Relaxed point defects in Bi2Mg4O9 (P-3c1)

Each is one defect in a periodic cell, named by the atoms that it adds and removes. Nearby atoms may have rearranged, and its site needn't be the most stable one. Unless it was free, the lattice is the bulk crystal's, which may come from another functional.

O in place of one Mg atom (Bi16Mg31O73, charge +3, atomic moments summing to 2.6 μB), loosely relaxed in r2SCAN:
120
Lattice="10.5745 0 0 5.2873 9.1578 0 0 0 14.2291" pbc="T T T"
Mg 5.25 3.024 0.216
Mg 10.593 3.038 0.217
Mg 7.942 7.629 0.226
Mg 13.209 7.671 0.182
O 8.671 0.144 1.146
O 3.403 0.134 1.164
O 1.06 1.546 1.198
O 6.364 1.611 1.204
O 8.802 2.865 1.224
O 5.935 4.696 1.219
O 11.352 4.727 1.182
O 9.032 6.098 1.246
O 3.745 6.242 1.178
O 6.161 7.408 1.216
O 11.406 7.462 1.154
O 3.422 2.861 1.252
Bi 7.839 4.542 1.882
Bi 2.698 4.674 1.895
Bi 5.298 0.02 1.982
Bi 5.271 9.11 1.976
Mg 2.625 1.439 2.6
Mg 7.952 1.497 2.648
Mg 10.664 6.179 2.582
Mg 5.32 6.109 2.675
O 6.86 0.009 3.537
O 9.745 1.208 3.521
O 4.472 1.361 3.539
O 4.153 4.506 3.524
O 7.308 5.844 3.539
O 4.516 7.722 3.548
O 9.812 7.779 3.532
O 7.261 3.224 3.562
O 12.119 3.273 3.641
O 12.47 5.93 3.558
O 6.874 9.152 3.57
O 10.078 4.419 3.668
O 10.755 3.306 4.011
Mg 5.284 3.012 4.427
Mg 7.964 7.622 4.428
Mg 13.231 7.685 4.423
Bi 5.298 -0.001 5.083
Bi 5.279 9.126 5.071
Bi 7.898 4.51 5.204
Bi 2.71 4.689 5.167
O 6.097 1.73 5.906
O 3.669 3.004 5.856
O 5.974 4.44 5.882
O 8.78 6.258 5.857
O 14.112 6.38 5.897
O 6.369 7.548 5.867
O 11.651 7.59 5.904
O 8.708 8.998 5.927
O 13.97 9.047 5.914
O 8.961 3.03 6.09
O 11.426 1.485 6.285
O 11.529 4.607 6.312
Mg 2.755 1.528 6.904
Mg 7.902 1.518 6.918
Mg 5.304 6.131 6.889
Mg 10.491 6.22 6.915
Mg 7.895 7.624 7.314
Mg 13.232 7.67 7.313
Mg 5.285 3.06 7.363
Mg 10.55 3.072 7.425
O 1.787 0.165 8.179
O 12.169 6.099 8.198
O 7.161 0.124 8.299
O 4.212 1.583 8.311
O 1.828 2.85 8.339
O 7.054 2.866 8.327
O 4.516 4.728 8.26
O 9.798 4.761 8.329
O 6.858 6.14 8.27
O 4.445 7.461 8.288
O 9.696 7.47 8.3
O 9.451 1.612 8.351
Bi 5.274 0.004 9.122
Bi 10.489 0.021 9.131
Bi 2.662 4.54 9.139
Bi 7.906 4.579 9.137
Mg 2.633 1.542 9.823
Mg 7.893 1.537 9.814
Mg 5.282 6.119 9.77
Mg 10.514 6.093 9.811
O 13.986 5.943 10.642
O 6.065 7.815 10.638
O 11.339 7.779 10.643
O 8.965 0.008 10.69
O 6.044 1.359 10.684
O 11.348 1.36 10.659
O 3.437 3.214 10.699
O 8.697 3.221 10.686
O 6.333 4.592 10.681
O 11.637 4.584 10.658
O 8.682 5.95 10.688
O 8.972 9.151 10.654
Mg 13.195 7.634 11.546
Mg 5.284 3.058 11.583
Mg 10.558 3.052 11.562
Mg 7.905 7.632 11.567
Bi 10.556 0.007 12.227
Bi 7.925 4.58 12.235
Bi 13.203 4.579 12.226
Bi 10.548 9.155 12.226
O 9.74 1.719 13.041
O 12.144 3.008 13.042
O 12.391 6.292 13.036
O 9.492 7.575 13.036
O 14.79 7.585 13.021
O 7.161 9.006 13.037
O 12.443 9.026 13.023
O 4.44 1.704 13.055
O 6.853 3.029 13.078
O 4.497 4.443 13.085
O 9.818 4.438 13.054
O 7.11 6.27 13.087
Mg 10.578 6.104 13.941
Mg 2.615 1.507 13.958
Mg 7.921 1.525 13.959
Mg 5.283 6.124 13.96

O in place of one Mg atom (Bi16Mg31O73, charge +1, atomic moments summing to 0.9 μB), loosely relaxed in r2SCAN:
120
Lattice="10.5745 0 0 5.2873 9.1578 0 0 0 14.2291" pbc="T T T"
Mg 5.243 3.028 0.215
Mg 10.595 3.035 0.213
Mg 7.938 7.63 0.227
Mg 13.209 7.667 0.18
O 8.665 0.135 1.141
O 3.401 0.138 1.164
O 1.048 1.53 1.179
O 6.356 1.606 1.202
O 8.788 2.864 1.208
O 5.935 4.692 1.228
O 11.351 4.739 1.154
O 9.023 6.101 1.247
O 3.746 6.24 1.181
O 6.159 7.397 1.216
O 11.397 7.468 1.151
O 3.414 2.868 1.254
Bi 7.841 4.541 1.901
Bi 13.258 4.68 1.911
Bi 5.29 0.02 1.995
Bi 5.263 9.096 1.989
Mg 2.605 1.444 2.6
Mg 7.94 1.493 2.647
Mg 10.661 6.182 2.586
Mg 5.305 6.105 2.698
O 6.853 0.002 3.547
O 9.716 1.201 3.501
O 4.462 1.357 3.546
O 12.08 3.274 3.533
O 4.117 4.504 3.548
O 12.46 5.943 3.541
O 9.798 7.78 3.539
O 6.867 9.149 3.549
O 7.243 3.229 3.557
O 10.029 4.407 3.569
O 7.299 5.854 3.553
O 4.535 7.731 3.575
O 10.719 3.297 3.911
Mg 5.247 3.022 4.457
Mg 7.938 7.634 4.463
Mg 13.265 7.675 4.467
Bi 10.595 0.071 5.125
Bi 10.579 9.145 5.114
Bi 7.901 4.514 5.222
Bi 13.193 4.649 5.207
O 6.092 1.726 5.907
O 3.662 2.993 5.874
O 5.967 4.449 5.88
O 8.795 6.255 5.876
O 14.073 6.338 5.923
O 6.366 7.588 5.894
O 11.662 7.593 5.923
O 8.698 8.989 5.934
O 13.974 9.037 5.926
O 11.447 1.611 6.1
O 8.901 3.003 6.072
O 11.421 4.559 6.143
Mg 2.661 1.493 6.921
Mg 7.895 1.502 6.919
Mg 5.291 6.142 6.874
Mg 10.584 6.162 6.942
Mg 10.585 3.048 7.264
Mg 5.261 3.065 7.363
Mg 7.912 7.629 7.36
Mg 13.236 7.655 7.371
O 7.163 0.141 8.311
O 4.222 1.581 8.304
O 9.486 1.591 8.325
O 1.817 2.858 8.33
O 7.052 2.866 8.332
O 4.503 4.734 8.269
O 9.832 4.728 8.318
O 6.868 6.119 8.267
O 4.478 7.466 8.297
O 9.724 7.457 8.312
O 1.936 0.111 8.362
O 12.156 6.223 8.369
Bi 5.273 0.005 9.131
Bi 10.585 0.027 9.106
Bi 7.936 4.562 9.114
Bi 13.189 4.592 9.107
Mg 2.641 1.54 9.799
Mg 7.921 1.52 9.792
Mg 5.282 6.113 9.761
Mg 10.562 6.112 9.801
O 3.702 0.008 10.69
O 8.995 0 10.664
O 6.062 1.368 10.687
O 11.362 1.372 10.682
O 3.434 3.228 10.675
O 8.71 3.209 10.682
O 6.348 4.586 10.674
O 11.628 4.583 10.683
O 3.431 5.94 10.667
O 8.703 5.946 10.677
O 6.067 7.795 10.669
O 11.343 7.799 10.684
Mg 13.215 7.633 11.535
Mg 5.28 3.061 11.563
Mg 10.569 3.051 11.56
Mg 7.912 7.632 11.561
Bi 5.269 0.002 12.228
Bi 10.563 0.004 12.206
Bi 7.927 4.576 12.21
Bi 13.212 4.58 12.206
O 9.741 1.715 13.036
O 12.152 3.012 13.046
O 12.398 6.289 13.039
O 14.793 7.59 13.032
O 7.164 9.001 13.044
O 12.455 9.032 13.029
O 4.439 1.711 13.059
O 6.856 3.03 13.078
O 4.507 4.441 13.082
O 9.811 4.436 13.057
O 7.114 6.26 13.091
O 9.495 7.578 13.051
Mg 10.583 6.102 13.937
Mg 2.609 1.508 13.96
Mg 7.928 1.525 13.962
Mg 5.281 6.122 13.969

O in place of one Mg atom (Bi16Mg31O73, charge -1, atomic moments summing to 0.9 μB), loosely relaxed in r2SCAN:
120
Lattice="10.5745 0 0 5.2873 9.1578 0 0 0 14.2291" pbc="T T T"
Mg 5.272 3.068 0.204
Mg 10.544 3.082 0.237
Mg 7.941 7.635 0.202
Mg 13.211 7.644 0.224
O 8.637 2.967 1.029
O 6.292 1.538 1.1
O 3.47 2.885 1.143
O 9 6.187 1.143
O 3.352 0.142 1.19
O 8.674 0.169 1.152
O 1.058 1.571 1.155
O 6.008 4.727 1.174
O 11.342 4.732 1.164
O 3.707 6.19 1.206
O 6.141 7.417 1.186
O 11.401 7.459 1.171
Bi 5.302 9.119 1.934
Bi 2.659 4.585 2.018
Bi 7.906 4.648 1.997
Bi 10.534 9.14 1.993
Mg 7.753 1.596 2.49
Mg 2.639 1.56 2.653
Mg 5.271 6.115 2.691
Mg 10.588 6.089 2.653
O 9.695 1.761 3.057
O 6.867 0.025 3.52
O 4.504 1.378 3.539
O 1.949 3.225 3.513
O 7.131 3.213 3.531
O 9.441 4.669 3.488
O 9.78 7.795 3.549
O 1.524 0.073 3.572
O 4.234 4.63 3.571
O 7.092 5.972 3.56
O 12.417 5.967 3.558
O 15.061 7.936 3.57
O 10.077 1.996 4.287
Mg 5.289 3.108 4.467
Mg 7.941 7.591 4.464
Mg 13.222 7.637 4.465
Bi 5.294 0.017 5.096
Bi 8.033 4.525 5.094
Bi 13.132 4.535 5.103
Bi 0.09 0.007 5.256
O 6.114 1.704 5.939
O 3.717 3.013 5.935
O 6.105 4.425 5.915
O 8.797 6.273 5.924
O 14.041 6.263 5.902
O 6.397 7.526 5.924
O 11.657 7.617 5.925
O 8.698 9.007 5.931
O 13.984 9.042 5.911
O 11.408 4.511 6.144
O 8.856 3.056 6.217
O 0.897 1.477 6.363
Mg 5.299 6.058 6.836
Mg 7.893 1.505 6.946
Mg 10.598 6.139 6.913
Mg 2.746 1.505 6.962
Mg 5.306 3.072 7.342
Mg 10.592 3.052 7.289
Mg 13.253 7.619 7.339
Mg 7.956 7.592 7.359
O 7.202 0.11 8.319
O 4.268 1.585 8.333
O 4.543 4.731 8.293
O 6.88 6.123 8.293
O 9.761 7.449 8.316
O 4.511 7.476 8.26
O 2.01 0.063 8.43
O 9.489 1.589 8.373
O 1.842 2.848 8.364
O 7.047 2.829 8.393
O 9.862 4.727 8.353
O 12.174 6.214 8.366
Bi 0.052 0.027 9.091
Bi 7.948 4.548 9.1
Bi 13.216 4.591 9.102
Bi 10.597 9.152 9.128
Mg 2.673 1.535 9.824
Mg 7.951 1.513 9.815
Mg 5.306 6.113 9.752
Mg 10.575 6.106 9.803
O 3.732 0.003 10.69
O 0.805 1.372 10.687
O 6.089 1.356 10.684
O 3.447 3.232 10.679
O 8.726 3.214 10.688
O 6.366 4.593 10.662
O 11.652 4.588 10.682
O 3.448 5.946 10.666
O 8.715 5.947 10.672
O 6.075 7.795 10.671
O 11.365 7.793 10.688
O 14.307 9.141 10.67
Mg 5.297 3.069 11.539
Mg 7.931 7.634 11.547
Mg 10.582 3.062 11.564
Mg 13.23 7.628 11.555
Bi 0 0.001 12.211
Bi 5.291 0.011 12.233
Bi 7.931 4.589 12.216
Bi 13.22 4.585 12.22
O 4.442 1.719 13.024
O 9.75 1.716 13.028
O 6.833 3.012 12.989
O 12.144 3.018 13.035
O 4.537 4.459 13.035
O 9.837 4.461 13.016
O 7.096 6.296 13.037
O 12.398 6.301 13.035
O 9.513 7.595 13.04
O 7.178 9.024 13.041
O 12.482 9.023 13.023
O 14.804 7.596 13.061
Mg 7.918 1.553 13.913
Mg 2.636 1.544 13.977
Mg 5.282 6.102 13.994
Mg 10.579 6.109 13.986

O in place of one Mg atom (Bi16Mg31O73, charge -3, atomic moments summing to 0.9 μB), loosely relaxed in r2SCAN:
120
Lattice="10.5745 0 0 5.2873 9.1578 0 0 0 14.2291" pbc="T T T"
Mg 5.314 3.062 0.201
Mg 10.581 3.054 0.242
Mg 7.948 7.63 0.197
Mg 13.229 7.633 0.211
O 3.417 0.135 1.145
O 8.689 0.131 1.111
O 1.078 1.537 1.128
O 6.357 1.559 1.132
O 3.499 2.877 1.122
O 8.746 2.902 1.13
O 6.044 4.733 1.122
O 11.364 4.726 1.135
O 3.714 6.148 1.144
O 9.009 6.163 1.118
O 6.134 7.452 1.135
O 11.413 7.458 1.152
Bi 5.303 0.004 1.989
Bi 2.675 4.568 2.003
Bi 7.923 4.618 1.997
Bi 5.281 9.13 1.984
Mg 2.636 1.517 2.633
Mg 7.943 1.567 2.645
Mg 10.585 6.093 2.633
Mg 5.299 6.098 2.66
O 9.77 1.269 3.431
O 7.072 3.23 3.438
O 1.603 0.008 3.536
O 4.513 1.367 3.529
O 1.95 3.206 3.479
O 4.231 4.607 3.537
O 9.467 4.659 3.47
O 7.116 5.954 3.526
O 12.414 5.952 3.534
O 4.522 7.759 3.531
O 9.786 7.798 3.521
O 12.168 9.151 3.536
Mg 5.29 3.097 4.44
Mg 7.89 7.593 4.449
Mg 13.271 7.597 4.451
Bi 10.574 0.144 5.073
Bi 8.071 4.463 5.083
Bi 13.102 4.51 5.075
Bi 10.579 9.139 5.086
O 8.784 2.452 5.292
O 6.065 1.681 5.95
O 3.698 3.003 5.911
O 6.103 4.409 5.869
O 14.021 6.212 5.898
O 8.78 6.297 5.871
O 11.649 7.588 5.927
O 6.325 7.655 5.902
O 8.697 9.012 5.921
O 13.993 8.965 5.929
O 11.379 4.533 6.133
O 11.447 1.61 6.161
Mg 5.317 6.087 6.762
Mg 2.692 1.501 6.899
Mg 7.909 1.541 6.878
Mg 10.576 6.138 6.947
O 8.704 3.708 6.951
Mg 5.281 3.066 7.327
Mg 10.609 3.085 7.297
Mg 7.925 7.609 7.301
Mg 13.269 7.612 7.311
O 6.908 6.097 8.249
O 7.213 0.105 8.302
O 4.221 1.58 8.311
O 9.5 1.581 8.312
O 1.839 2.862 8.342
O 4.537 4.729 8.263
O 4.508 7.433 8.275
O 9.743 7.479 8.31
O 1.964 0.099 8.361
O 12.211 6.257 8.383
O 6.923 2.754 8.491
O 10.06 4.801 8.557
Bi 8.035 4.475 8.933
Bi 0.027 0.005 9.065
Bi 5.312 0.018 9.1
Bi 13.22 4.609 9.095
Mg 5.36 6.076 9.712
Mg 2.665 1.536 9.784
Mg 7.94 1.512 9.797
Mg 10.59 6.151 9.877
O 8.76 3.195 10.64
O 6.391 4.568 10.623
O 6.091 7.796 10.642
O 3.737 0.009 10.671
O 6.091 1.347 10.692
O 0.803 1.37 10.657
O 3.462 3.221 10.659
O 11.691 4.6 10.715
O 3.485 5.943 10.661
O 8.715 5.967 10.657
O 11.389 7.814 10.684
O 14.306 9.147 10.653
Mg 5.325 3.07 11.518
Mg 7.945 7.63 11.531
Mg 13.25 7.624 11.544
Mg 10.593 3.064 11.554
Bi 7.94 4.598 12.131
Bi 0.021 -0.001 12.194
Bi 5.306 0.01 12.227
Bi 2.679 4.578 12.216
O 4.466 1.722 13.018
O 9.768 1.708 13.011
O 6.889 3.015 12.993
O 12.171 3.008 13.025
O 4.575 4.45 13.012
O 9.829 4.442 13.003
O 7.114 6.296 13.006
O 12.41 6.297 13.017
O 9.533 7.586 13.017
O 14.819 7.582 13.013
O 7.21 9.026 13.001
O 12.495 9.028 13.02
Mg 2.654 1.533 13.982
Mg 7.955 1.544 13.975
Mg 5.314 6.108 13.975
Mg 10.585 6.092 13.974

O in place of one Bi atom (Bi15Mg32O73, charge +1, atomic moments summing to 1.6 μB), loosely relaxed in r2SCAN:
120
Lattice="10.5745 0 0 5.2873 9.1578 0 0 0 14.2291" pbc="T T T"
Mg 5.299 3.041 0.229
Mg 10.594 3.043 0.227
Mg 7.931 7.631 0.227
Mg 13.239 7.626 0.243
O 3.416 0.141 1.149
O 1.085 1.592 1.145
O 8.733 0.105 1.217
O 6.361 1.544 1.177
O 8.79 2.842 1.22
O 3.49 2.874 1.193
O 6.061 4.699 1.165
O 11.318 4.712 1.202
O 3.713 6.141 1.21
O 9.009 6.154 1.183
O 6.114 7.442 1.156
O 11.422 7.439 1.207
Bi 0.075 0.012 2.037
Bi 7.951 4.584 2.001
Bi 13.206 4.561 2.011
Bi 10.569 9.14 2.001
Mg 2.651 1.537 2.641
Mg 7.846 1.518 2.624
Mg 5.318 6.045 2.598
Mg 10.567 6.114 2.666
O 9.723 1.608 3.327
O 1.578 0.049 3.446
O 14.95 7.684 3.397
O 4.518 1.364 3.55
O 7.131 3.239 3.549
O 7.136 5.966 3.529
O 12.423 3.207 3.593
O 4.214 4.571 3.565
O 9.496 4.615 3.567
O 12.414 5.929 3.576
O 9.779 7.805 3.57
O 12.176 9.152 3.596
Mg 10.532 3.093 4.445
Mg 13.212 7.595 4.428
Mg 7.811 7.759 4.411
Mg 5.291 3.048 4.453
Bi 5.285 0.005 5.117
Bi 2.657 4.586 5.121
Bi 7.893 4.638 5.103
O 10.475 0.308 5.676
O 9.14 0.252 5.863
O 6.137 1.709 5.933
O 3.684 2.988 5.938
O 6.008 4.434 5.929
O 11.337 4.373 5.949
O 8.763 6.319 5.924
O 14.035 6.343 5.928
O 6.494 7.365 5.919
O 11.735 7.645 5.946
O 8.677 9.044 5.926
O 11.093 1.517 5.964
O 8.974 3.092 5.951
Mg 2.677 1.492 6.92
Mg 7.921 1.659 6.944
Mg 5.266 6.101 6.891
Mg 10.583 6.104 6.878
Mg 5.277 3.059 7.358
Mg 10.512 3.112 7.431
Mg 7.95 7.627 7.372
Mg 13.177 7.55 7.461
O 1.883 0.132 8.28
O 7.223 0.144 8.262
O 4.23 1.572 8.311
O 9.498 1.612 8.342
O 1.789 2.834 8.269
O 7.078 2.89 8.338
O 4.511 4.722 8.293
O 9.798 4.755 8.321
O 12.131 6.095 8.306
O 6.851 6.153 8.329
O 4.453 7.481 8.262
O 9.78 7.468 8.283
Bi 5.32 0.009 9.116
Bi 10.571 0.014 9.118
Bi 2.631 4.532 9.129
Bi 7.913 4.597 9.155
Mg 2.65 1.496 9.795
Mg 7.946 1.537 9.812
Mg 5.275 6.106 9.789
Mg 10.573 6.105 9.79
O 0.793 1.36 10.668
O 6.092 1.359 10.67
O 3.431 3.195 10.666
O 8.719 3.225 10.688
O 6.348 4.583 10.697
O 11.64 4.564 10.67
O 8.724 5.947 10.689
O 13.994 5.933 10.66
O 6.073 7.796 10.658
O 11.385 7.795 10.659
O 9.02 9.144 10.662
O 14.29 9.153 10.67
Mg 5.294 3.046 11.569
Mg 10.578 3.044 11.574
Mg 7.935 7.63 11.562
Mg 13.227 7.626 11.574
Bi 2.65 4.579 12.23
Bi 7.937 4.58 12.249
Bi 5.295 9.149 12.23
Bi 10.583 9.149 12.229
O 4.471 1.712 13.028
O 9.749 1.701 13.036
O 12.16 3.007 13.031
O 4.543 4.439 13.042
O 7.11 6.294 13.038
O 9.523 7.576 13.036
O 14.795 7.572 13.026
O 7.197 9.019 13.023
O 12.478 9.007 13.047
O 6.883 2.997 13.058
O 9.829 4.432 13.062
O 12.398 6.282 13.051
Mg 2.654 1.53 13.977
Mg 7.95 1.498 13.984
Mg 5.302 6.112 13.977
Mg 10.585 6.102 13.996

O in place of one Bi atom (Bi15Mg32O73, charge -1, atomic moments summing to 1.7 μB), loosely relaxed in r2SCAN:
120
Lattice="10.5745 0 0 5.2873 9.1578 0 0 0 14.2291" pbc="T T T"
Mg 5.28 3.062 0.226
Mg 10.575 3.004 0.282
Mg 7.881 7.664 0.279
Mg 13.262 7.668 0.281
O 3.468 0.156 1.107
O 8.712 2.942 1.111
O 3.674 6.08 1.103
O 6.077 7.482 1.146
O 8.731 0.162 1.158
O 1.057 1.524 1.162
O 6.349 1.592 1.164
O 3.47 2.878 1.17
O 6.028 4.718 1.173
O 11.299 4.708 1.2
O 8.995 6.181 1.196
O 11.42 7.441 1.186
Bi 5.317 0.005 1.987
Bi 7.917 4.613 1.997
Bi 13.198 4.567 2.004
Bi 5.293 9.146 2.263
Mg 2.643 1.512 2.595
Mg 7.962 1.536 2.605
Mg 5.276 6.121 2.598
Mg 10.578 6.12 2.669
O 1.748 0.001 3.432
O 9.709 1.473 3.448
O 4.523 1.368 3.544
O 4.476 7.649 3.451
O 12.166 9.155 3.53
O 1.843 3.184 3.576
O 7.139 3.239 3.556
O 4.202 4.558 3.55
O 9.505 4.6 3.562
O 12.424 5.936 3.572
O 7.136 5.961 3.579
O 9.808 7.799 3.566
Mg 10.508 2.95 4.361
Mg 5.282 3.055 4.437
Mg 7.901 7.727 4.399
Mg 13.389 7.674 4.407
Bi 5.348 0.009 5.09
Bi 7.94 4.587 5.105
Bi 13.199 4.565 5.104
O 5.727 9.147 5.553
O 6.109 1.74 5.93
O 3.696 2.999 5.943
O 9.016 3.01 5.948
O 11.313 4.326 5.94
O 6.037 4.49 5.935
O 8.693 6.33 5.942
O 11.644 7.584 5.95
O 13.685 9 5.941
O 0.905 1.182 6.029
O 14.026 6.256 5.959
O 6.361 7.977 6.032
O 8.767 9.02 5.977
Mg 7.92 1.558 6.877
Mg 5.235 6.131 6.886
Mg 10.557 6.097 6.865
Mg 2.755 1.48 6.95
Mg 5.292 3.076 7.339
Mg 10.517 3.106 7.417
Mg 13.193 7.611 7.378
Mg 8.005 7.675 7.407
O 7.181 0.152 8.337
O 4.247 1.606 8.346
O 9.519 1.571 8.283
O 1.789 2.839 8.276
O 7.103 2.891 8.297
O 4.531 4.726 8.31
O 9.792 4.752 8.304
O 12.135 6.126 8.291
O 6.842 6.203 8.266
O 4.452 7.473 8.291
O 9.775 7.455 8.331
O 1.958 0.13 8.399
Bi 0.014 0.01 9.124
Bi 5.303 0.018 9.148
Bi 2.629 4.556 9.11
Bi 7.894 4.618 9.114
Mg 2.644 1.518 9.826
Mg 7.939 1.541 9.786
Mg 5.256 6.128 9.785
Mg 10.574 6.115 9.788
O 3.723 0.004 10.692
O 9.005 0.014 10.669
O 6.084 1.373 10.691
O 11.356 1.375 10.679
O 3.42 3.218 10.665
O 8.714 3.242 10.654
O 6.342 4.604 10.658
O 11.635 4.572 10.656
O 13.979 5.948 10.653
O 8.704 5.961 10.66
O 6.062 7.798 10.676
O 11.361 7.798 10.687
Mg 5.283 3.062 11.559
Mg 10.57 3.062 11.578
Mg 7.921 7.639 11.58
Mg 13.211 7.646 11.573
Bi 7.933 4.582 12.239
Bi 13.213 4.601 12.238
Bi 5.279 0.008 12.265
Bi 10.564 0.009 12.263
O 4.437 1.736 13.019
O 9.728 1.744 13.007
O 6.853 3.001 13.01
O 12.147 3.021 13.034
O 4.551 4.454 13.005
O 9.837 4.458 13.025
O 7.101 6.293 13.035
O 12.372 6.306 13.031
O 9.498 7.579 13.038
O 14.774 7.568 12.999
O 7.198 9.029 13.002
O 12.472 9.027 13.043
Mg 2.612 1.529 14.007
Mg 7.944 1.518 14.012
Mg 5.289 6.135 14.003
Mg 10.57 6.112 14.011

O in place of one Bi atom (Bi15Mg32O73, charge -3), loosely relaxed in r2SCAN:
120
Lattice="10.5745 0 0 5.2873 9.1578 0 0 0 14.2291" pbc="T T T"
Mg 5.288 3.056 0.227
Mg 10.576 2.996 0.261
Mg 7.881 7.667 0.266
Mg 13.272 7.667 0.268
O 3.485 0.155 1.071
O 8.729 0.158 1.136
O 1.063 1.534 1.131
O 8.707 2.949 1.077
O 3.677 6.071 1.075
O 6.084 7.482 1.132
O 6.348 1.57 1.156
O 3.471 2.888 1.155
O 6.05 4.716 1.157
O 11.306 4.706 1.176
O 8.999 6.176 1.179
O 11.424 7.443 1.177
Bi 7.934 4.607 2.013
Bi 13.198 4.572 2.007
Bi 10.595 9.151 2.004
Bi 0.01 0.007 2.265
Mg 2.649 1.52 2.58
Mg 7.951 1.531 2.585
Mg 5.283 6.12 2.581
Mg 10.574 6.115 2.683
O 1.744 0.046 3.402
O 9.689 1.496 3.397
O 4.464 7.645 3.4
O 4.527 1.372 3.531
O 7.133 3.23 3.537
O 4.221 4.558 3.53
O 12.429 5.939 3.549
O 6.884 0.008 3.555
O 1.853 3.196 3.567
O 9.519 4.576 3.555
O 7.142 5.963 3.56
O 9.794 7.802 3.556
Mg 5.286 3.048 4.441
Mg 10.543 2.833 4.454
Mg 7.705 7.801 4.516
Mg 13.512 7.828 4.534
Bi 7.949 4.605 5.085
Bi 13.203 4.6 5.081
Bi 10.614 9.129 5.102
O 6.092 1.722 5.927
O 3.68 3.016 5.931
O 11.335 4.348 5.95
O 6.047 4.46 5.923
O 8.991 3.04 5.961
O 8.776 6.276 5.96
O 14.038 6.27 5.956
O 11.621 7.548 5.95
O 8.752 9.039 5.98
O 0.108 0.178 6.141
O 11.309 1.482 6.08
O 6.439 7.653 6.078
O 13.869 9.052 6.064
Mg 5.303 6.198 6.828
Mg 2.664 1.494 6.897
Mg 7.94 1.528 6.851
Mg 10.579 6.074 6.881
Mg 5.285 3.069 7.324
Mg 13.208 7.664 7.336
Mg 10.549 3.053 7.382
Mg 7.956 7.634 7.362
O 7.151 0.145 8.343
O 4.224 1.607 8.33
O 1.81 2.871 8.3
O 7.086 2.873 8.311
O 4.549 4.72 8.304
O 9.832 4.715 8.33
O 6.876 6.147 8.326
O 12.149 6.151 8.307
O 4.428 7.405 8.346
O 9.746 7.438 8.337
O 1.971 0.144 8.376
O 9.478 1.635 8.368
Bi 0.001 0.001 8.991
Bi 5.269 0.011 9.129
Bi 2.652 4.58 9.107
Bi 7.924 4.575 9.13
Mg 2.626 1.529 9.799
Mg 7.931 1.515 9.786
Mg 5.29 6.122 9.773
Mg 10.575 6.11 9.785
O 11.346 1.375 10.638
O 6.084 7.806 10.633
O 14.288 9.146 10.634
O 3.711 0.008 10.683
O 6.071 1.369 10.689
O 3.43 3.218 10.667
O 8.712 3.217 10.675
O 6.348 4.585 10.679
O 11.644 4.582 10.663
O 8.721 5.943 10.679
O 14.002 5.946 10.664
O 11.351 7.795 10.687
Mg 5.286 3.057 11.56
Mg 10.58 3.052 11.557
Mg 7.92 7.63 11.559
Mg 13.216 7.646 11.557
Bi 10.571 0.003 12.181
Bi 7.934 4.573 12.236
Bi 13.224 4.596 12.227
Bi 5.277 0.005 12.25
O 4.439 1.734 13.012
O 9.738 1.726 12.975
O 6.858 2.989 13.014
O 12.155 3.018 13.017
O 4.559 4.452 13.006
O 9.84 4.453 13.021
O 7.105 6.288 13.026
O 12.376 6.3 13.019
O 9.503 7.574 13.026
O 14.787 7.575 12.974
O 7.193 9.026 12.974
O 12.467 9.024 13.029
Mg 2.607 1.521 13.991
Mg 7.959 1.505 13.997
Mg 5.296 6.146 13.993
Mg 10.576 6.11 14.009
